Relaxed structures from a DFT study of N on O's site in amorphous Ga-Zn oxide (Ga:Zn = 2:1)

They can include metastable forms and reference structures, such as a clean host or a free molecule. Learned potentials proposed many of the starting structures, and made any amorphous part.

A periodic cell (Ga48NO95Zn24, charge +1), relaxed in r2SCAN:
168
Lattice="12.7739 0 0 0 12.7739 0 0 0 12.7739" pbc="T T T"
Ga 8.922 1.623 0.092
Ga 0.851 4.517 0.112
O 5.374 9.903 0.123
O 7.14 4.923 0.326
O 2.84 11.614 0.441
Ga 4.69 11.606 0.364
Ga 9.082 11.469 0.527
Ga 3.559 5.548 0.632
Ga 4.194 8.508 0.726
O 10.772 7.917 0.938
O 0.07 10.053 1.038
Ga 1.955 10.052 1.047
Zn 3.417 2.88 1.127
Ga 11.463 6.247 1.139
O 9.823 0.265 1.215
O 12.663 0.773 1.166
Ga 6.958 9.064 1.154
Zn 1.714 0.147 1.367
O 7.89 2.433 1.471
O 2.151 4.559 1.521
O 7.739 10.72 1.517
Ga 6.51 3.785 1.715
O 12.588 3.838 1.704
O 10.073 5.103 1.722
Zn 8.344 5.957 1.715
O 5.426 12.437 1.81
O 2.922 1.382 2.024
O 8.172 7.843 2.009
O 5.556 8.288 2.119
Ga 11.261 0.663 2.311
O 2.993 8.918 2.262
O 4.176 5.898 2.448
O 10.396 10.185 2.406
O 5.079 2.988 2.485
O 12.62 6.444 2.533
Ga 9.782 8.483 2.465
Ga 11.04 3.84 2.671
O 1.351 11.411 2.698
Ga 12.3 10.629 2.761
O 7.055 5.132 2.946
Zn 4.574 1.067 2.953
O 10.38 2.158 3.037
Ga 8.527 1.757 3.104
Ga 0.969 4.699 3.066
Ga 6.619 11.812 3.058
Zn 2.952 7.195 3.308
Zn 6.007 6.874 3.44
O 8.207 12.746 3.476
Zn 4.069 4.327 3.617
Zn 4.568 9.434 3.604
O 11.507 12.164 3.569
Zn 9.613 11.419 3.753
O 6.262 10.282 3.941
O 2.233 3.622 4.042
O 10.247 7.436 3.972
Ga 12.143 7.405 4.037
O 12.696 9.229 3.979
O 12.011 4.267 4.208
O 1.596 6.16 4.226
Ga 2.163 11.861 4.248
O 5.613 0.24 4.414
O 7.803 2.541 4.56
Zn 7.259 4.378 4.747
O 4.395 7.587 4.67
O 3.471 10.663 4.747
O 2.877 0.691 4.81
O 7.327 7.512 4.868
Ga 2.101 2.292 5.229
O 5.292 4.462 5.167
Zn 7.348 9.439 5.221
Ga 8.973 6.913 5.333
O 9.088 10.365 5.253
Zn 7.104 0.954 5.428
O 0.809 11.589 5.509
O 0.339 1.83 5.715
O 8.873 5.078 5.714
Ga 0.233 9.795 5.716
Ga 11.971 3.323 5.758
O 12.439 7.266 5.875
Zn 4.43 0.205 5.992
Ga 1.062 6.044 5.958
Ga 12.726 0.142 6.419
Ga 4.199 7.142 6.403
Ga 4.958 3.297 6.493
Ga 3.271 10.277 6.514
O 10.401 2.773 6.555
Ga 10.1 10.943 6.645
O 10.921 12.647 6.558
O 8.288 0.081 6.668
O 3.156 2.886 6.665
O 1.711 9.297 6.663
O 0.194 4.605 6.75
O 11.581 9.897 6.789
O 5.667 1.573 6.865
O 9.452 7.763 6.926
O 2.489 6.572 7.014
Ga 9.668 1.15 7.192
Ga 9.236 4.18 7.325
O 4.088 8.849 7.313
O 6.827 9.732 7.26
Zn 11.342 8.058 7.436
O 3.46 11.901 7.355
O 5.486 6.818 7.728
Zn 7.482 11.599 7.948
O 5.889 3.875 7.961
Ga 8.389 8.817 7.973
Ga 1.949 8.096 8.086
O 8.367 2.598 8.22
O 9.198 10.483 8.246
O 0.485 12.733 8.195
Zn 2.552 3.446 8.349
O 8.204 5.458 8.396
Ga 5.644 8.649 8.359
Ga 6.455 2.036 8.563
Ga 12.555 4.481 8.601
Ga 6.385 5.499 8.627
O 0.174 8.258 8.645
Ga 2.225 12.162 8.747
O 0.762 2.992 8.824
N 10.66 4.595 8.765
O 10.201 0.832 9.041
O 6.923 0.244 9.169
O 7.37 8.096 9.326
Ga 9.525 6.042 9.535
O 10.54 7.523 9.473
O 2.057 10.518 9.542
Ga 11.829 12.76 9.462
O 3.299 4.621 9.614
O 2.714 0.881 9.699
O 0.467 5.784 9.735
O 2.723 7.643 9.679
Ga 9.348 2.268 9.806
O 11.467 11.03 9.757
O 10.692 3.559 9.87
Zn 0.246 9.963 9.851
O 5.108 9.332 9.992
O 5.466 2.331 10.108
Ga 12.257 7.309 10.148
Ga 2.296 5.983 10.328
Zn 9.695 10.6 10.3
Zn 1.242 1.963 10.352
Zn 4.373 0.852 10.509
O 6.281 5.24 10.511
O 7.723 10.678 10.578
Zn 3.243 9.314 10.663
Zn 4.652 3.93 10.802
O 12.562 0.746 10.924
Ga 6.731 9.163 10.857
Ga 7.003 12.358 10.893
O 8.219 2.61 11.231
O 9.174 5.426 11.237
O 12.509 8.664 11.327
Ga 7.683 4.369 11.413
O 5.31 12.438 11.594
Zn 10.686 4.312 11.819
O 0.867 2.889 12.031
O 8.34 0.038 12.059
O 2.099 5.707 12.101
Zn 6.247 6.512 12.157
O 10.126 10.392 12.238
O 12.073 5.538 12.332
O 7.247 8.142 12.26
Ga 12.255 1.725 12.449
O 10.569 2.489 12.481
O 2.688 9.016 12.457
O 4.475 6.927 12.575
O 4.407 3.989 12.711
Ga 11.534 9.308 12.732

A periodic cell (Ga48NO95Zn24, charge +1), relaxed in HSE06:
168
Lattice="12.7739 0 0 0 12.7739 0 0 0 12.7739" pbc="T T T"
Ga 8.925 1.619 0.086
Ga 0.853 4.514 0.116
O 5.369 9.901 0.137
O 7.138 4.911 0.318
Ga 4.692 11.601 0.366
Ga 9.073 11.469 0.517
O 2.846 11.594 0.457
Ga 3.561 5.538 0.624
Ga 4.2 8.503 0.73
O 10.794 7.905 0.952
O 0.08 10.043 1.047
Ga 1.962 10.035 1.045
Zn 3.405 2.886 1.128
Ga 6.956 9.058 1.145
O 9.823 0.259 1.204
O 12.662 0.775 1.159
Ga 11.483 6.237 1.171
Zn 1.713 0.133 1.374
O 7.897 2.425 1.465
O 2.153 4.556 1.516
O 7.752 10.701 1.509
Ga 6.527 3.779 1.713
O 12.596 3.854 1.723
Zn 8.354 5.944 1.71
O 10.09 5.106 1.757
O 5.451 12.43 1.798
O 2.949 1.355 1.992
O 8.18 7.833 1.98
O 5.563 8.285 2.118
Ga 11.261 0.654 2.295
O 2.998 8.908 2.26
O 4.175 5.887 2.438
O 10.41 10.164 2.417
O 5.088 2.988 2.458
Ga 9.777 8.475 2.453
O 12.625 6.45 2.574
Ga 11.052 3.831 2.688
O 1.349 11.411 2.713
Ga 12.306 10.622 2.766
Zn 4.602 1.069 2.919
O 7.063 5.124 2.937
O 10.386 2.149 3.017
Ga 8.54 1.741 3.088
Ga 0.986 4.679 3.075
Ga 6.616 11.812 3.065
Zn 2.96 7.177 3.306
Zn 6.012 6.876 3.437
O 8.209 12.738 3.457
Zn 4.081 4.317 3.609
Zn 4.561 9.428 3.612
O 11.504 12.159 3.551
Zn 9.616 11.409 3.744
O 6.252 10.286 3.94
O 2.247 3.575 4.01
O 10.23 7.445 3.977
Ga 12.112 7.426 4.045
O 12.697 9.233 3.994
O 12.021 4.241 4.222
O 1.641 6.103 4.238
Ga 2.159 11.86 4.258
O 5.616 0.243 4.409
O 7.824 2.532 4.538
Zn 7.274 4.362 4.733
O 4.392 7.58 4.675
O 2.867 0.685 4.824
O 3.461 10.664 4.761
O 7.332 7.521 4.86
Ga 2.104 2.288 5.234
O 5.309 4.428 5.152
Zn 7.346 9.449 5.218
Ga 8.964 6.913 5.337
O 9.081 10.387 5.263
Zn 7.101 0.969 5.419
O 0.803 11.597 5.516
O 0.347 1.836 5.741
O 8.867 5.083 5.726
Ga 0.239 9.808 5.722
Ga 11.978 3.323 5.778
Ga 1.061 6.041 5.948
O 12.443 7.259 5.865
Zn 4.426 0.21 5.988
Ga 12.728 0.147 6.43
Ga 4.189 7.166 6.411
Ga 4.958 3.3 6.495
Ga 3.267 10.286 6.527
O 10.402 2.779 6.564
Ga 10.104 10.946 6.646
O 10.925 12.648 6.564
O 8.286 0.109 6.67
O 3.154 2.912 6.659
O 1.708 9.311 6.681
O 0.19 4.616 6.763
O 11.576 9.895 6.773
O 5.662 1.579 6.863
O 9.443 7.772 6.921
O 2.478 6.594 7.006
Ga 9.676 1.155 7.189
Ga 9.233 4.184 7.331
O 4.102 8.864 7.303
O 6.831 9.738 7.262
Zn 11.335 8.06 7.419
O 3.453 11.906 7.365
O 5.48 6.824 7.728
Zn 7.495 11.613 7.944
O 5.882 3.881 7.96
Ga 8.388 8.83 7.966
Ga 1.921 8.095 8.087
O 8.358 2.609 8.223
O 9.2 10.488 8.242
O 0.483 12.742 8.203
Zn 2.54 3.492 8.332
O 8.201 5.462 8.395
Ga 5.649 8.655 8.353
Ga 6.452 2.035 8.559
Ga 12.546 4.497 8.61
Ga 6.383 5.501 8.619
O 0.155 8.27 8.641
O 0.769 3.025 8.843
N 10.652 4.583 8.778
Ga 2.222 12.165 8.759
O 10.205 0.851 9.034
O 6.919 0.245 9.175
O 7.373 8.107 9.314
Ga 9.518 6.034 9.537
O 10.53 7.511 9.468
Ga 11.823 12.771 9.461
O 3.289 4.65 9.609
O 2.047 10.529 9.555
O 2.705 0.861 9.735
O 0.452 5.806 9.738
O 2.699 7.65 9.674
Ga 9.342 2.275 9.797
O 11.463 11.047 9.761
O 10.673 3.571 9.861
Zn 0.238 9.974 9.865
O 5.115 9.326 9.987
O 5.456 2.333 10.091
Ga 12.242 7.328 10.138
Ga 2.282 5.995 10.336
Zn 9.701 10.598 10.313
Zn 1.236 1.964 10.352
Zn 4.38 0.853 10.513
O 6.289 5.235 10.502
O 7.727 10.678 10.584
Zn 3.243 9.315 10.657
Zn 4.647 3.938 10.783
Ga 6.739 9.159 10.841
O 12.546 0.761 10.919
Ga 7 12.353 10.893
O 8.225 2.61 11.227
O 9.168 5.414 11.232
O 12.489 8.669 11.325
Ga 7.679 4.362 11.409
O 5.312 12.429 11.595
Zn 10.684 4.314 11.825
O 0.859 2.89 12.038
O 8.337 0.037 12.056
O 2.091 5.71 12.103
Zn 6.238 6.504 12.151
O 7.227 8.141 12.248
O 10.133 10.389 12.252
Ga 12.252 1.727 12.447
O 12.072 5.524 12.364
O 10.568 2.487 12.483
O 2.699 9.01 12.457
O 4.473 6.922 12.584
O 4.384 3.985 12.687
Ga 11.536 9.303 12.749

A periodic cell (Ga48O96Zn24), relaxed in r2SCAN:
168
Lattice="12.7739 0 0 0 12.7739 0 0 0 12.7739" pbc="T T T"
O 10.591 2.547 0.04
Ga 8.954 1.633 0.146
O 5.39 9.915 0.09
Ga 0.847 4.538 0.166
O 7.177 4.909 0.313
Ga 4.702 11.622 0.368
O 2.852 11.6 0.465
Ga 3.562 5.56 0.608
Ga 9.099 11.469 0.589
Ga 4.208 8.524 0.736
O 10.78 7.927 0.993
Zn 3.441 2.887 1.057
O 0.073 10.046 1.075
Ga 1.96 10.052 1.077
O 12.68 0.796 1.193
Ga 6.97 9.067 1.159
O 9.82 0.253 1.302
Ga 11.48 6.264 1.258
Zn 1.718 0.153 1.362
O 7.899 2.426 1.52
O 2.177 4.586 1.536
O 7.74 10.714 1.554
Ga 6.547 3.787 1.72
Zn 8.36 5.953 1.75
O 12.619 3.87 1.811
O 5.416 12.417 1.849
O 10.094 5.13 1.865
O 2.963 1.384 1.954
O 8.173 7.84 2.02
O 5.56 8.335 2.132
Ga 11.286 0.693 2.341
O 3.004 8.928 2.285
O 5.085 3.002 2.433
O 4.214 5.906 2.436
O 10.388 10.215 2.44
Ga 9.764 8.518 2.487
O 12.651 6.499 2.627
O 1.356 11.42 2.719
Ga 11.07 3.841 2.785
Ga 12.302 10.647 2.79
Zn 4.57 1.086 2.958
O 7.043 5.144 2.951
Ga 8.553 1.76 3.149
O 10.404 2.157 3.127
Ga 1.022 4.688 3.118
Ga 6.614 11.833 3.107
Zn 2.975 7.192 3.298
Zn 6.002 6.895 3.437
O 8.204 12.755 3.527
Zn 4.084 4.325 3.6
Zn 4.568 9.449 3.641
O 11.526 12.181 3.599
Zn 9.634 11.457 3.804
O 2.28 3.551 3.998
O 10.223 7.502 4.016
O 12.686 9.261 4.033
O 6.246 10.316 4.003
Ga 12.105 7.449 4.092
O 12.049 4.289 4.318
O 1.716 6.098 4.253
Ga 2.164 11.86 4.272
O 5.617 0.285 4.442
O 7.83 2.56 4.599
O 4.407 7.602 4.674
O 2.911 0.683 4.79
Zn 7.208 4.373 4.755
O 3.452 10.654 4.788
O 7.302 7.571 4.873
Ga 2.127 2.276 5.234
O 5.265 4.41 5.187
Ga 8.934 6.957 5.347
Zn 7.347 9.489 5.277
O 9.087 10.421 5.309
Zn 7.105 0.99 5.472
O 8.828 5.119 5.641
O 0.82 11.611 5.553
O 0.374 1.81 5.739
Ga 0.229 9.837 5.764
Ga 12.106 3.374 5.897
O 12.453 7.21 5.889
Zn 4.436 0.23 6.031
Ga 1.096 6.011 5.959
Ga 4.2 7.189 6.414
Ga 12.744 0.16 6.485
Ga 4.912 3.292 6.562
Ga 3.256 10.302 6.564
O 10.934 12.674 6.601
O 8.307 0.161 6.722
O 10.494 2.848 6.664
O 3.128 2.856 6.699
O 1.696 9.314 6.715
Ga 10.121 10.969 6.7
O 0.532 4.493 6.806
O 11.564 9.867 6.821
O 5.68 1.585 6.92
O 2.505 6.615 7.017
O 9.42 7.793 6.952
Ga 9.286 4.291 7.243
Ga 9.7 1.215 7.256
O 4.115 8.885 7.318
O 6.841 9.781 7.301
Zn 11.324 7.977 7.421
O 3.45 11.928 7.397
O 5.486 6.843 7.736
O 5.901 3.893 7.979
Ga 8.396 8.858 8.032
Zn 7.505 11.65 7.979
Zn 2.118 3.754 8.062
Ga 1.891 8.081 8.107
O 10.711 5.141 8.212
O 8.459 2.686 8.281
O 9.204 10.522 8.294
O 0.498 12.711 8.256
O 8.192 5.476 8.357
Ga 5.653 8.674 8.381
Ga 6.529 2.079 8.6
Ga 6.39 5.523 8.626
O 0.11 8.21 8.655
O 0.578 2.917 8.845
Ga 2.233 12.142 8.823
Ga 12.149 4.256 9.043
O 10.24 0.873 9.077
O 6.938 0.277 9.208
O 7.34 8.132 9.353
Ga 11.843 0.015 9.53
O 3.09 4.572 9.535
Ga 9.524 6.078 9.452
O 2.035 10.457 9.532
O 10.435 7.62 9.6
O 2.622 7.597 9.705
Ga 9.534 2.404 9.848
O 0.274 5.716 9.847
Zn 0.209 9.951 9.847
O 11.458 11.053 9.802
O 2.696 0.783 9.875
O 5.064 9.319 10.015
O 5.524 2.387 10.145
O 10.99 3.406 10.238
Ga 12.17 7.317 10.177
Ga 2.145 5.929 10.326
Zn 1.261 1.987 10.362
Zn 9.691 10.592 10.352
Zn 4.414 0.922 10.526
O 6.261 5.244 10.503
O 7.707 10.694 10.619
Zn 4.539 3.965 10.669
Zn 3.198 9.255 10.677
Ga 6.675 9.203 10.912
Ga 7.038 12.399 10.934
O 12.576 0.741 11.005
O 9.183 5.364 11.125
O 8.317 2.611 11.257
O 12.507 8.668 11.348
Ga 7.672 4.341 11.377
O 5.342 12.492 11.632
Zn 10.662 4.322 11.947
O 8.371 0.042 12.117
O 0.876 2.92 12.065
O 2.067 5.739 12.117
Zn 6.261 6.498 12.15
O 7.246 8.142 12.271
O 10.125 10.386 12.286
Ga 12.245 1.778 12.48
O 12.057 5.549 12.461
O 2.686 9.006 12.488
O 4.354 4.013 12.608
O 4.498 6.945 12.587
Ga 11.541 9.302 12.76

A periodic cell (Ga48NO95Zn24, net moment 1 μB), relaxed in r2SCAN:
168
Lattice="12.7739 0 0 0 12.7739 0 0 0 12.7739" pbc="T T T"
Ga 8.97 1.673 0.119
Ga 0.871 4.585 0.089
O 7.102 4.922 0.326
O 2.78 11.586 0.421
Ga 4.62 11.718 0.37
Ga 3.597 5.588 0.552
Ga 9.077 11.496 0.555
Ga 4.217 8.554 0.718
Zn 3.428 2.924 1.006
O 10.772 7.898 0.974
O 0.044 10.017 1.079
Ga 1.928 10.038 1.054
O 12.652 0.854 1.214
Ga 11.513 6.243 1.235
Ga 7.1 9.017 1.249
O 9.816 0.27 1.266
Zn 1.66 0.141 1.353
O 7.874 2.433 1.482
O 2.191 4.62 1.465
O 7.73 10.714 1.491
O 3.014 1.327 1.747
Ga 6.504 3.783 1.719
O 12.605 3.934 1.735
Zn 8.367 5.886 1.712
O 10.114 5.119 1.822
O 5.321 12.367 1.912
O 8.221 7.775 2.081
O 5.582 8.417 2.097
O 3.031 8.97 2.258
Ga 11.257 0.684 2.355
O 5.035 3.013 2.425
O 4.254 5.935 2.377
Ga 9.835 8.444 2.522
O 10.383 10.163 2.483
O 12.682 6.515 2.598
O 1.311 11.425 2.722
Ga 11.089 3.84 2.777
Ga 12.283 10.613 2.816
O 7.027 5.145 2.939
Zn 4.453 1.116 2.988
Ga 8.514 1.764 3.124
O 10.362 2.171 3.071
Ga 1.035 4.685 3.064
Zn 3.019 7.231 3.233
Ga 6.505 11.911 3.222
Zn 6.011 6.907 3.39
O 8.168 12.749 3.509
Zn 4.051 4.36 3.568
Zn 4.565 9.505 3.64
O 11.481 12.161 3.596
Zn 9.588 11.435 3.81
O 2.29 3.501 3.876
O 10.283 7.421 4.032
O 1.798 6.108 4.15
Ga 12.172 7.38 4.131
O 12.691 9.225 4.072
O 6.249 10.34 4.061
O 12.08 4.285 4.282
Ga 2.111 11.919 4.277
O 5.529 0.336 4.469
O 7.696 2.551 4.521
O 4.457 7.638 4.622
O 2.789 0.781 4.739
Zn 7.139 4.374 4.739
O 7.311 7.577 4.844
O 3.412 10.695 4.755
O 5.191 4.487 5.195
Ga 1.986 2.434 5.295
Ga 8.935 6.924 5.311
Zn 7.387 9.467 5.265
O 9.114 10.377 5.335
Zn 7.072 0.996 5.49
O 0.78 11.624 5.567
O 8.698 5.118 5.654
O 0.254 1.847 5.765
Ga 0.251 9.843 5.788
Ga 1.3 5.937 5.883
O 12.566 7.045 5.909
Ga 12.034 3.524 5.985
Zn 4.274 0.42 6.067
O 10.28 2.659 6.4
O 1.072 4.23 6.425
Ga 4.322 7.207 6.367
Ga 12.706 0.197 6.491
Ga 4.928 3.303 6.538
Ga 3.286 10.327 6.531
O 8.25 0.079 6.703
O 3.224 2.627 6.708
O 1.74 9.316 6.705
Ga 10.18 10.867 6.728
O 10.921 12.577 6.66
O 5.716 1.604 6.908
O 9.482 7.759 6.877
O 11.601 9.738 6.864
O 2.636 6.636 6.966
Ga 9.647 1.13 7.23
Ga 9.334 4.254 7.172
O 4.191 8.913 7.263
N 11.226 4.623 7.403
Zn 11.4 7.799 7.428
O 6.894 9.684 7.405
O 3.422 11.944 7.392
O 5.636 6.878 7.715
O 5.927 3.914 7.942
Zn 2.205 3.653 8.032
Ga 8.476 8.795 7.989
Zn 7.522 11.605 8.013
Ga 1.942 8.055 8.063
O 8.418 2.622 8.253
O 9.23 10.473 8.321
O 0.48 12.697 8.265
Ga 5.655 8.662 8.391
O 8.374 5.32 8.483
Ga 6.558 2.075 8.569
Ga 6.527 5.495 8.561
O 0.196 8.152 8.686
O 0.625 2.894 8.831
Ga 2.205 12.113 8.82
Ga 12.189 4.23 8.999
O 10.259 0.927 9.071
O 6.908 0.258 9.186
O 10.665 7.153 9.345
O 7.789 7.882 9.422
Ga 11.829 0.017 9.537
O 3.187 4.52 9.461
O 2.01 10.425 9.531
O 2.733 7.552 9.635
Ga 9.504 2.458 9.792
O 0.402 5.633 9.777
Ga 9.041 6.514 9.758
Zn 0.148 9.9 9.767
O 11.432 11.06 9.829
O 2.686 0.739 9.892
O 5.102 9.186 10.029
O 5.569 2.387 10.121
O 10.813 3.677 10.095
Ga 2.252 5.877 10.238
Ga 12.27 7.183 10.214
Zn 1.268 1.962 10.359
Zn 9.634 10.623 10.362
Zn 4.408 0.964 10.482
O 6.31 5.288 10.459
Zn 4.616 3.979 10.638
O 7.609 10.727 10.618
Zn 3.131 9.201 10.66
Ga 7.02 12.479 10.928
O 12.536 0.786 11.007
O 8.323 2.664 11.236
O 9.065 5.563 11.34
O 12.408 8.635 11.299
Ga 6.418 9.487 11.256
Ga 7.655 4.361 11.415
O 5.332 12.574 11.658
Zn 10.622 4.428 11.893
O 0.87 2.953 12.024
O 2.118 5.756 12.036
O 8.391 0.082 12.072
Zn 6.297 6.558 12.096
O 7.239 8.225 12.297
O 10.094 10.376 12.276
O 12.082 5.619 12.376
Ga 12.244 1.828 12.492
O 2.659 8.97 12.481
O 4.385 4.04 12.565
O 4.533 6.992 12.553
O 10.584 2.612 12.711
Ga 11.513 9.286 12.75
O 5.301 10.001 12.744

A periodic cell (Ga48NO95Zn24, net moment 1 μB), relaxed in HSE06:
168
Lattice="12.7739 0 0 0 12.7739 0 0 0 12.7739" pbc="T T T"
Ga 8.97 1.671 0.113
Ga 0.867 4.574 0.103
O 7.106 4.913 0.316
O 2.793 11.571 0.442
Ga 4.628 11.711 0.377
Ga 3.593 5.578 0.549
Ga 9.076 11.496 0.536
Ga 4.225 8.548 0.718
Zn 3.412 2.93 1.015
O 10.793 7.889 0.977
O 0.059 10.01 1.086
Ga 1.938 10.025 1.052
O 12.65 0.844 1.206
Ga 7.11 9.001 1.238
O 9.811 0.265 1.258
Ga 11.52 6.231 1.254
Zn 1.664 0.132 1.367
O 7.876 2.425 1.475
O 2.191 4.609 1.469
O 7.753 10.685 1.465
O 3.029 1.313 1.732
Ga 6.512 3.778 1.708
Zn 8.374 5.872 1.711
O 12.612 3.929 1.759
O 10.124 5.115 1.849
O 5.35 12.366 1.903
O 8.237 7.763 2.059
O 5.592 8.412 2.089
Ga 11.254 0.675 2.34
O 3.041 8.964 2.255
O 5.043 3.015 2.406
O 4.247 5.928 2.372
Ga 9.843 8.433 2.511
O 10.402 10.142 2.494
O 12.679 6.513 2.617
O 1.31 11.429 2.739
Ga 11.096 3.832 2.793
Ga 12.292 10.608 2.821
O 7.027 5.137 2.925
Zn 4.482 1.12 2.955
Ga 8.522 1.746 3.107
O 10.365 2.163 3.054
Ga 1.04 4.673 3.076
Zn 3.025 7.219 3.234
Ga 6.495 11.919 3.244
Zn 6.012 6.909 3.385
O 8.165 12.739 3.492
Zn 4.06 4.351 3.566
Zn 4.556 9.502 3.646
O 11.477 12.156 3.578
Zn 9.589 11.422 3.796
O 2.292 3.494 3.886
O 10.283 7.426 4.031
Ga 12.167 7.392 4.134
O 12.702 9.226 4.08
O 6.237 10.344 4.059
O 1.801 6.095 4.15
O 12.081 4.27 4.294
Ga 2.106 11.919 4.291
O 5.528 0.343 4.469
O 7.716 2.54 4.501
O 4.454 7.635 4.628
Zn 7.156 4.359 4.72
O 2.776 0.777 4.761
O 7.322 7.583 4.828
O 3.402 10.697 4.771
O 5.21 4.455 5.182
Ga 1.988 2.431 5.305
Ga 8.935 6.926 5.305
Zn 7.384 9.472 5.258
O 9.102 10.398 5.34
Zn 7.071 1.013 5.489
O 0.77 11.63 5.574
O 8.701 5.123 5.653
O 0.259 1.854 5.789
Ga 0.256 9.85 5.792
Ga 1.295 5.941 5.877
O 12.568 7.05 5.904
Ga 12.039 3.525 5.995
Zn 4.269 0.426 6.07
O 10.283 2.669 6.425
O 1.068 4.244 6.435
Ga 4.311 7.233 6.374
Ga 12.703 0.202 6.499
Ga 4.931 3.305 6.54
Ga 3.284 10.336 6.545
O 8.248 0.098 6.71
O 3.225 2.649 6.708
O 1.737 9.336 6.728
Ga 10.174 10.876 6.725
O 10.92 12.581 6.668
O 11.59 9.745 6.838
O 5.714 1.61 6.908
O 9.47 7.768 6.865
O 2.624 6.66 6.955
Ga 9.649 1.137 7.234
Ga 9.338 4.261 7.167
O 4.201 8.927 7.262
N 11.229 4.624 7.411
Zn 11.388 7.816 7.41
O 6.895 9.683 7.406
O 3.418 11.948 7.404
O 5.626 6.88 7.713
O 5.92 3.919 7.942
Zn 2.207 3.669 8.036
Ga 8.473 8.799 7.983
Zn 7.525 11.611 8.008
Ga 1.918 8.053 8.062
O 8.408 2.624 8.262
O 9.228 10.472 8.316
O 0.478 12.709 8.269
Ga 5.662 8.661 8.39
O 8.37 5.323 8.468
Ga 6.555 2.071 8.569
Ga 6.526 5.497 8.55
O 0.178 8.174 8.676
Ga 2.201 12.125 8.828
O 0.636 2.919 8.855
Ga 12.191 4.238 9.012
O 10.261 0.939 9.069
O 6.894 0.251 9.192
O 10.645 7.176 9.337
O 7.783 7.874 9.4
Ga 11.824 0.025 9.534
O 3.177 4.55 9.468
O 2.699 7.561 9.636
O 2.005 10.449 9.553
Ga 9.032 6.513 9.746
Ga 9.5 2.464 9.788
O 0.381 5.657 9.786
Zn 0.151 9.918 9.788
O 11.43 11.072 9.822
O 2.688 0.739 9.902
O 5.109 9.18 10.026
O 5.551 2.385 10.104
O 10.808 3.679 10.087
Ga 12.253 7.212 10.185
Ga 2.232 5.889 10.255
Zn 1.266 1.958 10.368
O 6.319 5.284 10.448
Zn 9.642 10.614 10.367
Zn 4.417 0.945 10.486
Zn 4.612 3.983 10.627
O 7.611 10.721 10.632
Zn 3.132 9.206 10.656
Ga 7.022 12.469 10.928
O 12.53 0.789 11.002
O 8.325 2.67 11.232
O 9.065 5.558 11.321
O 12.399 8.636 11.298
Ga 6.412 9.489 11.261
Ga 7.658 4.363 11.406
O 5.34 12.563 11.664
Zn 10.625 4.423 11.884
O 0.866 2.945 12.04
O 2.106 5.748 12.047
O 8.393 0.084 12.062
Zn 6.282 6.548 12.086
O 7.222 8.215 12.287
O 10.115 10.378 12.28
O 12.08 5.591 12.409
Ga 12.242 1.818 12.491
O 2.671 8.969 12.481
O 4.371 4.038 12.555
O 4.526 6.984 12.563
O 10.583 2.598 12.695
O 5.299 9.998 12.744
Ga 11.523 9.282 12.761
